Relaxed structures from a DFT study of Pt on Se's site in free-standing monolayer 2H-WSe2

They can include metastable forms and reference structures, such as a clean host or a free molecule. Learned potentials proposed many of the starting structures, and made any amorphous part.

A slab (PtSe71W36, charge +2), relaxed in r2SCAN+rVV10:
108
Lattice="19.7951 0 0 -9.8975 17.143 0 0 0 19" pbc="T T F"
Se 0.001 1.906 7.845
Se 3.313 1.904 7.804
Se 6.598 1.907 7.847
Se 9.898 1.909 7.845
Se 13.197 1.906 7.846
Se 16.482 1.906 7.802
Se -1.651 4.757 7.82
Se 1.651 4.759 7.819
Se 4.952 4.767 7.846
Se 11.542 4.763 7.85
Se 14.846 4.768 7.845
Se 0.001 7.622 7.848
Se -6.599 13.328 7.847
Se 0.001 13.335 7.848
Se 3.303 13.329 7.849
Se 6.599 13.328 7.846
Se 9.899 13.335 7.848
Se -8.256 16.181 7.813
Se -4.95 16.194 7.844
Se -1.646 16.187 7.848
Se 1.645 16.188 7.846
Se 4.952 16.194 7.844
Se 8.255 16.179 7.81
Se 8.254 4.761 7.85
Se -3.306 7.615 7.852
Se 3.306 7.615 7.851
Se 6.597 7.621 7.853
Se 9.899 7.625 7.851
Se 13.199 7.62 7.853
Se -4.948 10.48 7.851
Se -1.647 10.471 7.853
Se 1.647 10.472 7.853
Se 4.951 10.48 7.85
Se 8.251 10.474 7.853
Se 11.545 10.475 7.854
Se -3.304 13.33 7.85
W 3.278 0.01 9.498
W 6.601 0 9.512
W 9.897 0.008 9.515
W 16.52 0.011 9.496
W 1.698 2.859 9.476
W 4.938 2.861 9.507
W 8.247 2.853 9.515
W 11.55 2.855 9.515
W 14.857 2.861 9.506
W 18.098 2.855 9.476
W -3.285 5.701 9.511
W 0 5.707 9.507
W 3.287 5.701 9.511
W 6.604 5.712 9.517
W 9.897 5.723 9.519
W 13.193 5.71 9.517
W -4.948 8.58 9.52
W -1.654 8.56 9.518
W 1.656 8.561 9.518
W 4.948 8.579 9.519
W 8.247 8.568 9.521
W 11.55 8.569 9.521
W -3.296 11.425 9.52
W -0.001 11.434 9.518
W 3.297 11.423 9.519
W 6.603 11.428 9.519
W 9.897 11.433 9.519
W 13.195 11.427 9.52
W -8.243 14.296 9.509
W -4.955 14.292 9.513
W -1.653 14.281 9.516
W 1.654 14.283 9.515
W 4.954 14.291 9.512
W 8.244 14.295 9.508
W 3.297 17.141 9.51
W 9.894 17.117 9.474
Pt 0.005 1.938 11.198
Se 3.281 1.897 11.176
Se 6.588 1.905 11.177
Se 9.899 1.907 11.185
Se 13.208 1.904 11.176
Se 16.514 1.896 11.176
Se -1.628 4.725 11.173
Se 1.63 4.728 11.174
Se 4.948 4.761 11.178
Se 8.251 4.758 11.185
Se 11.544 4.759 11.185
Se 14.849 4.761 11.178
Se -3.301 7.606 11.183
Se 0.001 7.611 11.181
Se 3.302 7.606 11.183
Se 6.595 7.617 11.186
Se 9.899 7.623 11.191
Se 13.201 7.616 11.186
Se -4.948 10.481 11.19
Se -1.646 10.47 11.185
Se 1.647 10.471 11.185
Se 4.95 10.482 11.189
Se 8.251 10.476 11.188
Se 11.544 10.477 11.188
Se -6.602 13.34 11.182
Se -3.306 13.335 11.182
Se 0.001 13.338 11.185
Se 3.306 13.334 11.182
Se 6.601 13.341 11.181
Se 9.898 13.345 11.176
Se -8.268 16.223 11.17
Se -4.96 16.202 11.171
Se -1.649 16.19 11.181
Se 1.649 16.191 11.181
Se 4.963 16.202 11.168
Se 8.265 16.22 11.171

A slab (PtSe71W36, charge +2, net moment 2 μB), relaxed in r2SCAN+rVV10:
108
Lattice="19.7951 0 0 -9.8975 17.143 0 0 0 19" pbc="T T F"
Se 0.001 1.904 7.846
Se 3.306 1.909 7.812
Se 6.6 1.908 7.849
Se 9.898 1.905 7.849
Se 13.196 1.908 7.848
Se 16.49 1.91 7.81
Se -1.657 4.764 7.81
Se 1.657 4.764 7.809
Se 4.951 4.763 7.847
Se 14.845 4.762 7.847
Se -3.303 7.618 7.848
Se 0 7.618 7.846
Se 3.304 7.617 7.849
Se -4.949 10.475 7.849
Se 4.95 10.475 7.849
Se -6.6 13.33 7.849
Se 0 13.333 7.848
Se 3.3 13.332 7.85
Se 6.601 13.33 7.848
Se 9.898 13.331 7.846
Se -8.249 16.183 7.811
Se -4.948 16.191 7.845
Se 4.95 16.191 7.846
Se 8.248 16.182 7.808
Se 8.251 4.762 7.853
Se 11.546 4.761 7.852
Se 6.6 7.62 7.853
Se 9.898 7.619 7.851
Se 13.196 7.62 7.852
Se -1.65 10.475 7.851
Se 1.651 10.475 7.85
Se 8.248 10.474 7.852
Se 11.548 10.474 7.853
Se -3.3 13.332 7.851
Se -1.649 16.191 7.851
Se 1.649 16.191 7.851
W 3.285 0.007 9.5
W 6.594 0.004 9.515
W 9.898 0.004 9.518
W 13.2 0.004 9.514
W 16.513 0.009 9.499
W 1.683 2.879 9.476
W 4.938 2.853 9.51
W 8.25 2.855 9.519
W 11.546 2.855 9.518
W 14.858 2.852 9.509
W 18.112 2.876 9.475
W -3.289 5.706 9.509
W 0.001 5.694 9.5
W 3.289 5.704 9.509
W 6.598 5.714 9.518
W 9.898 5.718 9.521
W 13.197 5.714 9.518
W -4.947 8.573 9.518
W -1.652 8.566 9.514
W 1.652 8.566 9.514
W 4.949 8.574 9.518
W 8.251 8.57 9.521
W 11.545 8.569 9.521
W -6.595 11.428 9.519
W -3.302 11.426 9.518
W 0.001 11.43 9.517
W 3.302 11.427 9.518
W 6.597 11.427 9.518
W 9.897 11.429 9.518
W -8.25 14.298 9.509
W -4.954 14.287 9.515
W -1.647 14.284 9.517
W 1.649 14.284 9.517
W 4.954 14.286 9.514
W 8.251 14.298 9.508
W 9.895 17.102 9.474
Pt 0.003 1.902 11.191
Se 3.268 1.901 11.173
Se 6.589 1.907 11.181
Se 9.898 1.904 11.189
Se 13.207 1.907 11.181
Se 16.528 1.902 11.173
Se -1.631 4.735 11.174
Se 1.632 4.736 11.175
Se 4.944 4.759 11.178
Se 8.248 4.76 11.186
Se 11.549 4.76 11.186
Se 14.852 4.759 11.177
Se -3.296 7.609 11.181
Se 0 7.605 11.173
Se 3.298 7.609 11.18
Se 6.598 7.618 11.187
Se 9.898 7.619 11.192
Se 13.199 7.618 11.186
Se -4.948 10.476 11.189
Se -1.649 10.472 11.183
Se 1.65 10.472 11.183
Se 4.949 10.476 11.188
Se 8.248 10.478 11.187
Se 11.548 10.477 11.186
Se -6.605 13.34 11.181
Se -3.302 13.334 11.183
Se 0.001 13.333 11.187
Se 3.303 13.335 11.183
Se 6.606 13.34 11.18
Se 9.898 13.339 11.177
Se -8.262 16.22 11.173
Se -4.959 16.197 11.176
Se -1.652 16.192 11.183
Se 1.653 16.192 11.183
Se 4.961 16.197 11.173
Se 8.26 16.218 11.174

A slab (PtSe71W36, charge +1, net moment 1 μB), relaxed in r2SCAN+rVV10:
108
Lattice="19.7951 0 0 -9.8975 17.143 0 0 0 19" pbc="T T F"
Se 0.001 1.905 7.827
Se 3.31 1.909 7.799
Se 6.6 1.907 7.84
Se 9.898 1.907 7.843
Se 13.196 1.906 7.839
Se 16.485 1.91 7.798
Se -1.656 4.759 7.808
Se 1.656 4.761 7.807
Se 4.952 4.765 7.84
Se 8.252 4.762 7.845
Se 11.544 4.763 7.845
Se 14.845 4.765 7.84
Se -3.304 7.618 7.842
Se 0.001 7.619 7.84
Se 3.304 7.617 7.842
Se 6.598 7.62 7.847
Se 9.899 7.622 7.847
Se 13.198 7.62 7.847
Se -4.949 10.478 7.846
Se -1.649 10.473 7.845
Se 1.649 10.474 7.845
Se 4.95 10.478 7.845
Se 8.25 10.474 7.846
Se 11.546 10.475 7.847
Se -6.599 13.329 7.84
Se -3.301 13.331 7.843
Se 0.001 13.334 7.843
Se 3.301 13.33 7.842
Se 6.599 13.329 7.84
Se 9.899 13.332 7.841
Se -8.255 16.181 7.804
Se -4.95 16.193 7.839
Se -1.648 16.189 7.842
Se 1.648 16.189 7.841
Se 4.952 16.193 7.838
Se 8.254 16.179 7.802
W 3.278 0.011 9.488
W 6.599 0.002 9.504
W 9.897 0.003 9.509
W 13.197 0.001 9.504
W 16.519 0.012 9.487
W 1.68 2.861 9.463
W 4.94 2.856 9.499
W 8.246 2.855 9.509
W 11.55 2.856 9.509
W 14.855 2.856 9.499
W 18.116 2.858 9.463
W -3.289 5.707 9.502
W 0 5.698 9.493
W 3.29 5.706 9.502
W 6.601 5.713 9.51
W 9.898 5.718 9.513
W 13.195 5.712 9.51
W -4.947 8.574 9.512
W -1.653 8.563 9.508
W 1.654 8.564 9.508
W 4.948 8.574 9.512
W 8.248 8.57 9.514
W 11.549 8.571 9.514
W -6.6 11.429 9.512
W -3.297 11.427 9.511
W 0 11.43 9.51
W 3.299 11.426 9.511
W 6.601 11.429 9.511
W 9.897 11.43 9.511
W -8.245 14.295 9.5
W -4.954 14.288 9.505
W -1.652 14.284 9.509
W 1.653 14.285 9.508
W 4.953 14.287 9.504
W 8.246 14.294 9.5
W 9.895 17.123 9.462
Pt 0.003 1.921 11.202
Se 3.271 1.9 11.161
Se 6.588 1.905 11.17
Se 9.899 1.905 11.176
Se 13.208 1.904 11.17
Se 16.524 1.9 11.161
Se -1.629 4.726 11.159
Se 1.63 4.728 11.159
Se 4.945 4.759 11.169
Se 8.249 4.759 11.177
Se 11.547 4.76 11.178
Se 14.852 4.759 11.168
Se -3.298 7.608 11.174
Se 0.001 7.605 11.166
Se 3.298 7.607 11.173
Se 6.596 7.617 11.178
Se 9.898 7.621 11.181
Se 13.2 7.616 11.178
Se -4.948 10.479 11.179
Se -1.648 10.47 11.175
Se 1.648 10.471 11.175
Se 4.949 10.479 11.178
Se 8.25 10.478 11.179
Se 11.546 10.478 11.179
Se -6.603 13.341 11.173
Se -3.305 13.336 11.174
Se 0.001 13.335 11.175
Se 3.305 13.335 11.174
Se 6.603 13.342 11.172
Se 9.898 13.344 11.167
Se -8.267 16.224 11.158
Se -4.963 16.201 11.16
Se -1.652 16.191 11.173
Se 1.652 16.191 11.173
Se 4.965 16.201 11.159
Se 8.266 16.222 11.158

A slab (PtSe71W36), relaxed in r2SCAN+rVV10:
108
Lattice="19.7951 0 0 -9.8975 17.143 0 0 0 19" pbc="T T F"
Se 0.001 1.904 7.806
Se 3.306 1.914 7.795
Se 6.601 1.907 7.832
Se 9.897 1.906 7.839
Se 13.195 1.907 7.83
Se 16.491 1.914 7.794
Se -1.66 4.762 7.794
Se 1.661 4.762 7.795
Se 4.951 4.763 7.833
Se 8.249 4.762 7.838
Se 11.547 4.762 7.838
Se 14.845 4.763 7.832
Se -3.302 7.62 7.831
Se 0 7.616 7.83
Se 3.303 7.619 7.831
Se 6.6 7.619 7.838
Se 9.898 7.619 7.841
Se 13.196 7.62 7.838
Se -4.949 10.476 7.839
Se -1.65 10.476 7.834
Se 1.651 10.476 7.833
Se 4.95 10.476 7.838
Se 8.248 10.475 7.838
Se 11.548 10.476 7.838
Se -6.598 13.33 7.832
Se -3.299 13.333 7.834
Se 0 13.333 7.836
Se 3.3 13.333 7.833
Se 6.6 13.33 7.831
Se 9.898 13.331 7.833
Se -8.252 16.181 7.796
Se -4.95 16.192 7.831
Se -1.649 16.191 7.834
Se 1.649 16.191 7.833
Se 4.951 16.191 7.83
Se 8.254 16.18 7.794
W 1.661 2.863 9.449
W 18.136 2.862 9.448
W 9.898 17.131 9.448
W 3.279 0.012 9.478
W 6.597 0.003 9.497
W 9.898 -0.001 9.501
W 13.199 0.003 9.495
W 16.518 0.012 9.476
W 4.942 2.853 9.491
W 8.245 2.857 9.503
W 11.551 2.857 9.502
W 14.854 2.852 9.489
W -3.291 5.711 9.49
W 0 5.689 9.476
W 3.292 5.71 9.491
W 6.599 5.714 9.502
W 9.898 5.713 9.504
W 13.197 5.714 9.501
W -4.947 8.569 9.502
W -1.652 8.568 9.495
W 1.652 8.568 9.495
W 4.948 8.569 9.502
W 8.248 8.572 9.505
W 11.549 8.572 9.504
W -6.599 11.431 9.503
W -3.298 11.428 9.501
W 0.001 11.426 9.499
W 3.299 11.429 9.5
W 6.6 11.431 9.502
W 9.898 11.428 9.501
W -8.246 14.294 9.491
W -4.952 14.285 9.497
W -1.651 14.287 9.5
W 1.652 14.287 9.499
W 4.953 14.285 9.495
W 8.248 14.294 9.49
Se 3.261 1.905 11.144
Se 16.536 1.903 11.143
Se -1.629 4.728 11.143
Se 1.629 4.728 11.144
Se 0 7.6 11.148
Se -8.267 16.225 11.144
Se -4.965 16.2 11.15
Se 4.966 16.2 11.147
Se 8.267 16.225 11.143
Pt 0.002 1.905 11.206
Se 6.588 1.905 11.163
Se 9.898 1.904 11.165
Se 13.208 1.905 11.161
Se 4.942 4.758 11.158
Se 8.246 4.761 11.168
Se 11.55 4.76 11.168
Se 14.854 4.757 11.156
Se -3.294 7.609 11.162
Se 3.294 7.61 11.162
Se 6.596 7.618 11.168
Se 9.898 7.619 11.169
Se 13.2 7.617 11.168
Se -4.947 10.476 11.165
Se -1.648 10.471 11.163
Se 1.65 10.471 11.163
Se 4.948 10.477 11.165
Se 8.248 10.479 11.168
Se 11.547 10.479 11.168
Se -6.603 13.342 11.163
Se -3.302 13.336 11.164
Se 0.001 13.333 11.163
Se 3.303 13.336 11.163
Se 6.604 13.342 11.162
Se 9.898 13.342 11.157
Se -1.653 16.192 11.164
Se 1.655 16.192 11.163

A slab (PtSe71W36), relaxed in HSE06:
108
Lattice="19.7233 0 0 -9.8616 17.0809 0 0 0 19" pbc="T T F"
Se 0.001 1.898 7.783
Se 3.291 1.909 7.776
Se 6.576 1.901 7.811
Se 9.861 1.9 7.818
Se 13.147 1.9 7.81
Se 16.433 1.908 7.775
Se -1.655 4.743 7.775
Se 1.654 4.743 7.776
Se 4.932 4.746 7.813
Se 8.219 4.745 7.818
Se 11.505 4.745 7.817
Se 14.791 4.745 7.812
Se -3.29 7.591 7.811
Se 0 7.589 7.809
Se 3.29 7.591 7.811
Se 6.576 7.592 7.818
Se 9.862 7.591 7.821
Se 13.148 7.592 7.818
Se -4.932 10.437 7.818
Se -1.644 10.438 7.813
Se 1.645 10.438 7.813
Se 4.932 10.437 7.818
Se 8.218 10.437 7.818
Se 11.505 10.437 7.818
Se -6.576 13.282 7.811
Se -3.288 13.284 7.813
Se 0 13.285 7.815
Se 3.288 13.285 7.812
Se 6.576 13.282 7.81
Se 9.862 13.283 7.812
Se -8.225 16.124 7.776
Se -4.933 16.133 7.81
Se -1.644 16.133 7.813
Se 1.643 16.133 7.812
Se 4.933 16.133 7.808
Se 8.226 16.123 7.775
W 1.647 2.849 9.426
W 18.077 2.849 9.425
W -9.861 17.077 9.425
W 3.266 0.013 9.452
W 6.572 0.004 9.471
W 9.861 -0.001 9.476
W 13.151 0.003 9.47
W 16.458 0.012 9.451
W 4.923 2.843 9.467
W 8.215 2.847 9.478
W 11.509 2.847 9.477
W 14.8 2.842 9.466
W -3.28 5.689 9.466
W -0.001 5.669 9.451
W 3.279 5.689 9.467
W 6.574 5.693 9.478
W 9.862 5.692 9.481
W 13.15 5.693 9.477
W -4.929 8.537 9.478
W -1.646 8.537 9.471
W 1.646 8.537 9.471
W 4.93 8.537 9.478
W 8.217 8.541 9.481
W 11.507 8.541 9.481
W -6.576 11.39 9.478
W -3.286 11.387 9.476
W 0 11.385 9.474
W 3.287 11.388 9.476
W 6.577 11.39 9.478
W 9.862 11.387 9.477
W -8.218 14.242 9.467
W -4.935 14.234 9.471
W -1.646 14.235 9.475
W 1.646 14.235 9.474
W 4.936 14.234 9.47
W 8.218 14.242 9.466
Se 3.247 1.897 11.115
Se 6.563 1.898 11.134
Se 9.862 1.897 11.137
Se 13.16 1.897 11.133
Se 16.477 1.896 11.113
Se -1.623 4.71 11.114
Se 1.622 4.71 11.115
Se 4.923 4.741 11.13
Se 8.215 4.743 11.141
Se 11.508 4.743 11.14
Se 14.8 4.74 11.129
Se -3.281 7.582 11.134
Se 0 7.572 11.12
Se 3.281 7.582 11.134
Se 6.572 7.59 11.141
Se 9.862 7.591 11.142
Se 13.152 7.589 11.14
Se -4.93 10.438 11.137
Se -1.642 10.433 11.135
Se 1.643 10.434 11.135
Se 4.93 10.439 11.137
Se 8.218 10.441 11.141
Se 11.505 10.441 11.141
Se -6.58 13.294 11.134
Se -3.291 13.288 11.135
Se 0.001 13.285 11.134
Se 3.291 13.289 11.134
Se 6.58 13.295 11.133
Se 9.862 13.294 11.13
Se -4.948 16.142 11.12
Se -1.648 16.133 11.135
Se 1.648 16.134 11.135
Se 4.948 16.142 11.119
Se -8.237 16.168 11.114
Se 8.238 16.167 11.114
Pt 0.001 1.898 11.225

A slab (PtSe71W36, charge -1, net moment 1 μB), relaxed in r2SCAN+rVV10:
108
Lattice="19.7951 0 0 -9.8975 17.143 0 0 0 19" pbc="T T F"
Se 3.296 1.906 7.829
Se 16.487 1.912 7.829
Se -1.666 4.796 7.803
Se 1.649 4.757 7.83
Se -8.226 16.159 7.803
Se 8.249 16.179 7.828
Se -0.02 1.893 7.857
Se 6.596 1.904 7.862
Se 9.896 1.906 7.869
Se 13.195 1.909 7.86
Se 4.941 4.757 7.869
Se 8.242 4.759 7.87
Se 11.542 4.762 7.867
Se 14.842 4.768 7.858
Se -3.303 7.634 7.851
Se 0.001 7.625 7.856
Se 3.297 7.616 7.862
Se 6.594 7.614 7.87
Se 9.893 7.616 7.87
Se 13.194 7.621 7.862
Se -4.945 10.478 7.86
Se -1.645 10.483 7.857
Se 1.653 10.479 7.861
Se 4.949 10.473 7.869
Se 8.246 10.471 7.867
Se 11.548 10.472 7.862
Se -6.587 13.322 7.851
Se -3.29 13.333 7.857
Se 0.006 13.336 7.863
Se 3.303 13.334 7.863
Se 6.601 13.329 7.86
Se 9.901 13.326 7.858
Se -4.943 16.188 7.856
Se -1.644 16.191 7.861
Se 1.653 16.193 7.863
Se 4.955 16.193 7.859
W 13.201 0.002 9.524
W 16.511 0.009 9.509
W 4.935 2.842 9.523
W -1.683 2.933 9.471
W 1.653 2.858 9.493
W 8.242 2.854 9.532
W 11.548 2.858 9.53
W 14.852 2.857 9.514
W -3.288 5.732 9.51
W -0.013 5.703 9.506
W 3.28 5.709 9.523
W 6.591 5.709 9.533
W 9.893 5.711 9.534
W 13.195 5.718 9.525
W -4.948 8.576 9.525
W -1.653 8.578 9.518
W 1.65 8.575 9.523
W 4.944 8.566 9.532
W 8.243 8.568 9.534
W 11.547 8.571 9.53
W -6.594 11.426 9.525
W -3.294 11.431 9.523
W 0.004 11.43 9.525
W 3.299 11.43 9.529
W 6.6 11.428 9.53
W 9.9 11.424 9.525
W -8.227 14.286 9.509
W -4.944 14.278 9.518
W -1.646 14.288 9.525
W 1.655 14.288 9.528
W 4.953 14.288 9.524
W 8.251 14.291 9.514
W -9.848 17.076 9.471
W -6.614 17.136 9.505
W -3.296 17.141 9.523
W 0.002 17.141 9.529
Pt -0.028 1.887 11.178
Se 3.256 1.888 11.178
Se 6.585 1.899 11.191
Se 9.898 1.903 11.193
Se 13.21 1.907 11.188
Se 16.538 1.919 11.165
Se 1.614 4.731 11.178
Se -1.64 4.762 11.188
Se 4.93 4.75 11.186
Se 8.241 4.758 11.197
Se 11.55 4.762 11.194
Se 14.858 4.766 11.175
Se -3.296 7.622 11.186
Se -0.003 7.611 11.174
Se 3.288 7.61 11.191
Se 6.592 7.614 11.197
Se 9.896 7.618 11.195
Se 13.2 7.62 11.191
Se -4.944 10.479 11.189
Se -1.646 10.477 11.188
Se 1.65 10.476 11.192
Se 4.948 10.476 11.193
Se 8.25 10.478 11.194
Se 11.549 10.478 11.191
Se -6.594 13.334 11.186
Se -3.297 13.335 11.188
Se 0.004 13.335 11.189
Se 3.306 13.337 11.192
Se 6.608 13.343 11.188
Se 9.907 13.341 11.175
Se -8.243 16.199 11.187
Se -4.957 16.191 11.174
Se -1.65 16.19 11.192
Se 1.657 16.194 11.192
Se 4.966 16.2 11.179
Se 8.282 16.219 11.165

A slab (PtSe71W36, charge -1, net moment 1 μB), relaxed in HSE06:
108
Lattice="19.7233 0 0 -9.8616 17.0809 0 0 0 19" pbc="T T F"
Se -0.024 1.884 7.843
Se 3.279 1.901 7.823
Se 13.146 1.902 7.846
Se 16.427 1.906 7.818
Se 1.642 4.735 7.823
Se -1.661 4.781 7.791
Se 14.787 4.751 7.844
Se -3.292 7.607 7.839
Se 0.001 7.597 7.844
Se 13.145 7.594 7.849
Se -4.928 10.44 7.848
Se -1.639 10.445 7.844
Se 1.647 10.441 7.849
Se 11.506 10.434 7.849
Se -6.563 13.273 7.839
Se -3.279 13.285 7.844
Se 6.577 13.281 7.846
Se 9.864 13.277 7.845
Se -8.195 16.099 7.791
Se -4.925 16.129 7.843
Se -1.639 16.133 7.849
Se 4.937 16.135 7.846
Se 8.221 16.12 7.819
Se 6.57 1.898 7.85
Se 9.859 1.899 7.856
Se 4.922 4.739 7.857
Se 8.211 4.742 7.858
Se 11.5 4.745 7.854
Se 3.285 7.587 7.85
Se 6.569 7.586 7.858
Se 9.856 7.588 7.857
Se 4.931 10.435 7.856
Se 8.216 10.433 7.854
Se 0.006 13.288 7.85
Se 3.291 13.286 7.851
Se 1.647 16.134 7.85
W 6.577 -0.002 9.508
W 9.863 -0.002 9.513
W 13.153 0.003 9.508
W 16.451 0.009 9.492
W 1.633 2.84 9.481
W 4.917 2.834 9.508
W 8.211 2.844 9.516
W 11.506 2.847 9.514
W 14.795 2.848 9.497
W -1.671 2.923 9.454
W -3.279 5.711 9.493
W -0.014 5.684 9.49
W 3.269 5.688 9.508
W 6.567 5.689 9.518
W 9.857 5.69 9.517
W 13.146 5.698 9.509
W -4.931 8.544 9.508
W -1.647 8.548 9.502
W 1.644 8.543 9.508
W 4.925 8.535 9.517
W 8.213 8.538 9.518
W 11.504 8.54 9.513
W -6.571 11.385 9.508
W -3.282 11.39 9.507
W 0.003 11.389 9.509
W 3.287 11.389 9.513
W 6.575 11.388 9.514
W 9.864 11.382 9.509
W -8.199 14.232 9.494
W -4.926 14.227 9.502
W -1.64 14.236 9.509
W 1.649 14.237 9.512
W 4.936 14.236 9.508
W 8.221 14.236 9.498
W -9.807 17.02 9.455
W -6.589 17.073 9.49
Se 16.479 1.915 11.142
Se 8.255 16.161 11.142
Pt -0.031 1.88 11.209
Se 3.241 1.881 11.157
Se 6.56 1.892 11.173
Se 9.861 1.897 11.174
Se 13.162 1.901 11.168
Se -1.636 4.746 11.168
Se 1.606 4.712 11.157
Se 4.912 4.734 11.169
Se 8.211 4.741 11.178
Se 11.508 4.745 11.174
Se 14.803 4.749 11.156
Se -3.285 7.594 11.166
Se -0.004 7.583 11.155
Se 3.275 7.582 11.173
Se 6.568 7.587 11.178
Se 9.86 7.59 11.176
Se 13.151 7.592 11.172
Se -4.927 10.44 11.169
Se -1.641 10.439 11.168
Se 1.643 10.438 11.172
Se 4.93 10.438 11.174
Se 8.22 10.44 11.174
Se 11.507 10.439 11.172
Se -6.57 13.286 11.166
Se -3.285 13.287 11.168
Se 0.004 13.287 11.17
Se 3.294 13.29 11.172
Se 6.584 13.295 11.169
Se 9.87 13.292 11.156
Se -8.212 16.138 11.169
Se -4.939 16.132 11.155
Se -1.644 16.132 11.172
Se 1.651 16.135 11.172
Se 4.949 16.142 11.159

A slab (PtSe71W36, charge -2), relaxed in r2SCAN+rVV10:
108
Lattice="19.7951 0 0 -9.8975 17.143 0 0 0 19" pbc="T T F"
Se 3.286 1.896 7.836
Se 16.499 1.905 7.85
Se -1.668 4.825 7.787
Se 1.637 4.762 7.831
Se -8.213 16.144 7.798
Se 8.25 16.178 7.845
Se -0.035 1.885 7.886
Se 6.59 1.901 7.87
Se 9.895 1.907 7.873
Se 13.201 1.914 7.869
Se 4.93 4.751 7.877
Se 8.236 4.758 7.877
Se 11.543 4.763 7.872
Se 14.848 4.771 7.867
Se -3.302 7.646 7.854
Se -0.001 7.638 7.854
Se 3.291 7.616 7.867
Se 6.589 7.609 7.876
Se 9.891 7.613 7.876
Se 13.196 7.622 7.867
Se -4.943 10.48 7.86
Se -1.642 10.491 7.858
Se 1.655 10.484 7.86
Se 4.949 10.471 7.871
Se 8.246 10.466 7.87
Se 11.551 10.469 7.867
Se -6.58 13.317 7.855
Se -3.286 13.334 7.859
Se 0.01 13.341 7.865
Se 3.306 13.335 7.868
Se 6.606 13.326 7.866
Se 9.905 13.321 7.864
Se -4.938 16.184 7.856
Se -1.642 16.194 7.862
Se 1.655 16.197 7.869
Se 4.953 16.192 7.857
W 9.897 -0.001 9.532
W 13.208 -0.002 9.528
W 4.924 2.837 9.528
W 1.651 2.869 9.501
W 8.241 2.854 9.536
W 11.547 2.861 9.534
W 14.862 2.858 9.521
W -1.692 2.998 9.478
W -0.029 5.721 9.508
W 3.268 5.707 9.527
W 6.581 5.704 9.538
W 9.891 5.707 9.538
W 13.197 5.719 9.528
W -3.271 5.75 9.513
W -4.948 8.585 9.528
W -1.652 8.59 9.519
W 1.644 8.584 9.524
W 4.942 8.567 9.535
W 8.238 8.565 9.538
W 11.548 8.568 9.533
W -6.587 11.422 9.528
W -3.293 11.432 9.525
W 0.008 11.434 9.526
W 3.299 11.428 9.531
W 6.601 11.421 9.533
W 9.901 11.418 9.527
W -8.211 14.285 9.513
W -4.937 14.276 9.52
W -1.643 14.292 9.526
W 1.658 14.291 9.53
W 4.953 14.294 9.527
W 8.256 14.287 9.519
W -9.819 17.036 9.48
W -6.612 17.116 9.511
W -3.294 17.133 9.526
W 6.599 17.13 9.519
Pt -0.061 1.879 11.128
Se 3.247 1.877 11.185
Se 6.58 1.895 11.192
Se 9.897 1.904 11.197
Se 13.214 1.91 11.189
Se 16.547 1.917 11.161
Se 1.598 4.74 11.187
Se 4.917 4.746 11.188
Se -1.638 4.793 11.213
Se 8.235 4.756 11.2
Se 11.552 4.763 11.197
Se 14.868 4.774 11.172
Se -3.294 7.636 11.189
Se -0.004 7.624 11.177
Se 3.281 7.611 11.191
Se 6.586 7.61 11.199
Se 9.895 7.615 11.197
Se 13.202 7.62 11.192
Se -4.94 10.481 11.193
Se -1.644 10.484 11.189
Se 1.65 10.48 11.194
Se 4.947 10.475 11.196
Se 8.25 10.474 11.196
Se 11.552 10.475 11.192
Se -6.584 13.328 11.189
Se -3.292 13.336 11.189
Se 0.007 13.339 11.189
Se 3.308 13.337 11.191
Se 6.608 13.338 11.188
Se 9.916 13.337 11.173
Se -8.226 16.182 11.207
Se -4.951 16.186 11.178
Se -1.647 16.191 11.195
Se 1.658 16.196 11.192
Se 4.959 16.195 11.191
Se 8.284 16.21 11.165
